Relaxed structures from a DFT study of CH3N(CH3)CH2CHN(CH3)CH3 adsorbed on Ni(111)

They can include metastable forms and reference structures, such as a clean host or a free molecule. Learned potentials proposed many of the starting structures, and made any amorphous part.

A slab (C6H15N2Ni64, net moment 38.8 μB), relaxed in rev-vdW-DF2 with the first 32 atoms held:
87
Lattice="9.8909 0 0 -4.9455 8.5658 0 0 0 22.5" pbc="T T F"
Ni 0 0 6
Ni 2.473 0 6
Ni 4.946 0 6
Ni 7.418 0 6
Ni -1.236 2.141 6
Ni 1.236 2.141 6
Ni 3.709 2.141 6
Ni 6.182 2.141 6
Ni -2.473 4.283 6
Ni 0 4.283 6
Ni 2.473 4.283 6
Ni 4.946 4.283 6
Ni -3.709 6.424 6
Ni -1.236 6.424 6
Ni 1.236 6.424 6
Ni 3.709 6.424 6
Ni 0 1.428 8.019
Ni 2.473 1.428 8.019
Ni 4.946 1.428 8.019
Ni 7.418 1.428 8.019
Ni -1.236 3.569 8.019
Ni 1.236 3.569 8.019
Ni 3.709 3.569 8.019
Ni 6.182 3.569 8.019
Ni -2.473 5.71 8.019
Ni 0 5.71 8.019
Ni 2.473 5.71 8.019
Ni 4.946 5.71 8.019
Ni -3.709 7.852 8.019
Ni -1.236 7.852 8.019
Ni 1.236 7.852 8.019
Ni 3.709 7.852 8.019
Ni 3.717 0.711 10.02
Ni 6.192 0.713 10.023
Ni 8.656 0.712 10.012
Ni 4.949 2.857 10.018
Ni 7.427 2.872 10.046
Ni 1.218 4.982 10.05
Ni 3.711 4.99 10.022
Ni -2.473 7.135 10.011
Ni 0.008 7.133 10.017
Ni 2.476 7.127 10.027
Ni 4.949 7.13 10.014
Ni 1.237 0.732 10.055
Ni 2.462 2.844 10.056
Ni 0.018 2.856 10.067
Ni -1.233 4.981 10.055
Ni 6.207 4.982 10.059
Ni 4.959 0.001 12.03
Ni 3.737 2.134 12.008
Ni 6.177 2.128 12.004
Ni 8.65 2.091 11.976
Ni 2.481 4.297 12.001
Ni 4.942 4.28 12.018
Ni 1.239 6.423 12.021
Ni 3.711 6.419 12.032
Ni 6.17 6.439 11.998
Ni -1.222 6.463 11.979
Ni 2.471 8.55 12.027
Ni 4.938 8.54 11.998
Ni -2.453 8.56 11.997
Ni 1.265 2.131 12.217
Ni -2.469 4.304 12.208
Ni -0.036 4.264 12.174
C -0.589 4.003 14.048
N -2.045 4.332 14.197
H -0.88 1.859 14.301
N 1.165 2.224 14.326
H -1.581 6.402 14.31
H 2.07 4.149 14.443
H 0.641 0.181 14.548
H 7.025 2.378 14.484
H -0.019 4.818 14.527
H 2.388 0.537 14.67
C -0.211 2.662 14.662
H 3.166 2.773 14.705
H -3.261 5.973 14.747
C -2.21 5.659 14.83
C 1.383 0.893 14.939
C 2.157 3.156 14.909
C 7 3.372 14.949
H 5.965 3.736 14.898
H -0.297 2.697 15.775
H -1.912 5.605 15.896
H 1.294 0.96 16.043
H 2.001 3.239 16.004
H 7.319 3.313 16.008

A slab (C6H15N2Ni64, net moment 39 μB), relaxed in rev-vdW-DF2 with the first 32 atoms held:
87
Lattice="9.8909 0 0 -4.9455 8.5658 0 0 0 22.5" pbc="T T F"
Ni 0 0 6
Ni 2.473 0 6
Ni 4.946 0 6
Ni 7.418 0 6
Ni -1.236 2.141 6
Ni 1.236 2.141 6
Ni 3.709 2.141 6
Ni 6.182 2.141 6
Ni -2.473 4.283 6
Ni 0 4.283 6
Ni 2.473 4.283 6
Ni 4.946 4.283 6
Ni -3.709 6.424 6
Ni -1.236 6.424 6
Ni 1.236 6.424 6
Ni 3.709 6.424 6
Ni 0 1.428 8.019
Ni 2.473 1.428 8.019
Ni 4.946 1.428 8.019
Ni 7.418 1.428 8.019
Ni -1.236 3.569 8.019
Ni 1.236 3.569 8.019
Ni 3.709 3.569 8.019
Ni 6.182 3.569 8.019
Ni -2.473 5.71 8.019
Ni 0 5.71 8.019
Ni 2.473 5.71 8.019
Ni 4.946 5.71 8.019
Ni -3.709 7.852 8.019
Ni -1.236 7.852 8.019
Ni 1.236 7.852 8.019
Ni 3.709 7.852 8.019
Ni 1.217 0.7 10.044
Ni 3.71 0.711 10.017
Ni 8.654 0.701 10.045
Ni 0.007 2.849 10.018
Ni 2.476 2.848 10.027
Ni 4.947 2.853 10.017
Ni 7.417 2.853 10.015
Ni -1.228 4.991 10.021
Ni 1.246 4.994 10.02
Ni 3.711 5.009 10.037
Ni 0.003 7.142 10.012
Ni 2.481 7.149 10.044
Ni 6.204 0.703 10.055
Ni 6.187 5.013 10.061
Ni -2.482 7.128 10.052
Ni 4.962 7.129 10.059
Ni 2.486 0.015 11.999
Ni 4.93 0.002 12.011
Ni 1.236 2.13 12.023
Ni 3.707 2.137 12.032
Ni -1.22 2.17 11.986
Ni 6.17 2.159 12.011
Ni -2.448 4.266 12.011
Ni 0.016 4.274 12.03
Ni 2.47 4.266 12.024
Ni 4.949 4.253 12.003
Ni -1.203 6.412 11.999
Ni 1.22 6.404 11.99
Ni 3.725 6.395 12.042
Ni 4.925 8.525 12.102
Ni 7.377 0.045 12.165
Ni -3.637 6.402 12.225
C 4.089 7.648 13.748
H 3.705 6.572 13.8
N 2.896 8.442 14.15
H -0.957 1.691 14.272
N -3.675 6.559 14.385
H 1.662 6.746 14.457
H -1.974 7.812 14.533
H 4.767 5.005 14.591
H 0.881 0.042 14.659
H 6.46 4.488 14.699
H -1.645 6.066 14.704
C 5.274 7.658 14.723
C 8.159 1.144 14.836
H 7.251 1.761 14.872
C 5.756 5.284 14.98
C -2.349 6.872 14.962
C 1.927 7.683 14.971
H 1.014 8.286 15.086
H 4.936 7.529 15.778
H 8.516 0.956 15.867
H 2.352 7.459 15.969
H 5.71 5.373 16.085
H -2.421 6.963 16.065

A slab (C6H15N2Ni64, net moment 38.8 μB), relaxed in rev-vdW-DF2 with the first 32 atoms held:
87
Lattice="9.8909 0 0 -4.9455 8.5658 0 0 0 22.5" pbc="T T F"
Ni 0 0 6
Ni 2.473 0 6
Ni 4.946 0 6
Ni 7.418 0 6
Ni -1.236 2.141 6
Ni 1.236 2.141 6
Ni 3.709 2.141 6
Ni 6.182 2.141 6
Ni -2.473 4.283 6
Ni 0 4.283 6
Ni 2.473 4.283 6
Ni 4.946 4.283 6
Ni -3.709 6.424 6
Ni -1.236 6.424 6
Ni 1.236 6.424 6
Ni 3.709 6.424 6
Ni 0 1.428 8.019
Ni 2.473 1.428 8.019
Ni 4.946 1.428 8.019
Ni 7.418 1.428 8.019
Ni -1.236 3.569 8.019
Ni 1.236 3.569 8.019
Ni 3.709 3.569 8.019
Ni 6.182 3.569 8.019
Ni -2.473 5.71 8.019
Ni 0 5.71 8.019
Ni 2.473 5.71 8.019
Ni 4.946 5.71 8.019
Ni -3.709 7.852 8.019
Ni -1.236 7.852 8.019
Ni 1.236 7.852 8.019
Ni 3.709 7.852 8.019
Ni 1.236 0.709 10.026
Ni 3.711 0.707 10.025
Ni 6.191 0.707 10.013
Ni 2.471 2.853 10.028
Ni 4.948 2.854 10.009
Ni 7.43 2.852 10.042
Ni -1.236 4.99 10.011
Ni 1.244 4.995 10.018
Ni 3.717 4.998 10.017
Ni 0.008 7.134 10.016
Ni 2.49 7.14 10.019
Ni 8.662 0.733 10.074
Ni -0.014 2.842 10.056
Ni 6.197 4.998 10.066
Ni -2.488 7.123 10.056
Ni 4.972 7.126 10.077
Ni 0.007 0.007 12.037
Ni 2.473 0.007 12.013
Ni 1.248 2.136 12.021
Ni 3.702 2.134 12.029
Ni 6.143 2.123 11.97
Ni 0.045 4.307 11.983
Ni 2.48 4.279 12.026
Ni 4.927 4.262 11.99
Ni -1.203 6.439 11.979
Ni 1.254 6.431 12.026
Ni 3.703 6.417 12.016
Ni 2.473 8.55 12.014
Ni 0 8.56 12.016
Ni -2.425 4.271 12.074
Ni 8.629 2.153 12.246
Ni 6.197 6.389 12.258
C -2.02 4.11 13.963
N 8.268 2.694 14.227
H -1.132 4.716 14.206
H 6.283 1.925 14.273
N 6.361 6.074 14.384
H 5.758 4.07 14.485
H -1.511 6.761 14.477
H 0.406 3.195 14.57
H 4.274 5.79 14.622
C 6.662 4.651 14.726
H -2.748 8.004 14.736
H 7.547 0.814 14.843
H 4.834 7.474 14.791
C 7.22 1.862 14.853
C -2.485 6.958 14.948
C -0.393 2.611 15.048
C 5.074 6.428 15.025
H -0.07 1.562 15.102
H 6.821 4.6 15.831
H 7.035 2.183 15.896
H -2.408 6.806 16.044
H -0.585 2.997 16.069
H 5.141 6.297 16.125

A slab (C6H15N2Ni64, net moment 38.8 μB), relaxed in rev-vdW-DF2 with the first 32 atoms held:
87
Lattice="9.8909 0 0 -4.9455 8.5658 0 0 0 22.5" pbc="T T F"
Ni 0 0 6
Ni 2.473 0 6
Ni 4.946 0 6
Ni 7.418 0 6
Ni -1.236 2.141 6
Ni 1.236 2.141 6
Ni 3.709 2.141 6
Ni 6.182 2.141 6
Ni -2.473 4.283 6
Ni 0 4.283 6
Ni 2.473 4.283 6
Ni 4.946 4.283 6
Ni -3.709 6.424 6
Ni -1.236 6.424 6
Ni 1.236 6.424 6
Ni 3.709 6.424 6
Ni 0 1.428 8.019
Ni 2.473 1.428 8.019
Ni 4.946 1.428 8.019
Ni 7.418 1.428 8.019
Ni -1.236 3.569 8.019
Ni 1.236 3.569 8.019
Ni 3.709 3.569 8.019
Ni 6.182 3.569 8.019
Ni -2.473 5.71 8.019
Ni 0 5.71 8.019
Ni 2.473 5.71 8.019
Ni 4.946 5.71 8.019
Ni -3.709 7.852 8.019
Ni -1.236 7.852 8.019
Ni 1.236 7.852 8.019
Ni 3.709 7.852 8.019
Ni 1.237 0.713 10.029
Ni 3.721 0.709 10.023
Ni -0.002 2.849 10.024
Ni 2.476 2.854 10.02
Ni -1.23 4.994 10.021
Ni 1.24 4.999 10.019
Ni 3.709 4.995 10.012
Ni 6.185 4.995 10.015
Ni -2.466 7.139 10.027
Ni 0.009 7.14 10.023
Ni 4.949 7.138 10.017
Ni 2.474 7.156 10.05
Ni 6.207 0.721 10.11
Ni 8.639 0.7 10.052
Ni 4.966 2.839 10.054
Ni 7.405 2.842 10.056
Ni 0.011 -0.001 12.013
Ni -1.22 2.139 12.001
Ni 1.236 2.143 12.029
Ni 3.685 2.136 11.997
Ni -2.464 4.307 11.998
Ni 0.002 4.281 12.02
Ni 2.47 4.281 12.01
Ni 4.941 4.306 11.989
Ni -3.699 6.429 12.016
Ni -1.235 6.424 12.027
Ni 1.233 6.416 12.012
Ni 3.721 6.416 11.998
Ni -2.474 8.563 12.032
Ni -0.013 8.551 12.017
Ni 6.174 2.167 12.237
Ni 2.489 8.544 12.299
H 1.586 5.913 14.229
H 4.23 6.31 14.185
N 6.11 2.221 14.334
C 7.453 0.086 14.355
H 5.284 0.312 14.474
H 8.349 0.711 14.472
H 3.989 2.183 14.458
H 8.18 2.719 14.532
H 4.722 3.813 14.504
H 7.055 4.089 14.61
C 6.2 0.821 14.817
C 4.834 2.774 14.846
C 7.202 3.041 14.912
C 4.039 6.916 15.113
N 2.713 7.479 15.112
H 4.797 7.711 15.141
C 1.662 6.49 15.19
H 0.684 6.95 15.38
H 6.186 0.838 15.932
H 4.827 2.743 15.954
H 7.185 2.965 16.018
H 1.885 5.776 15.996
H 4.164 6.253 15.983
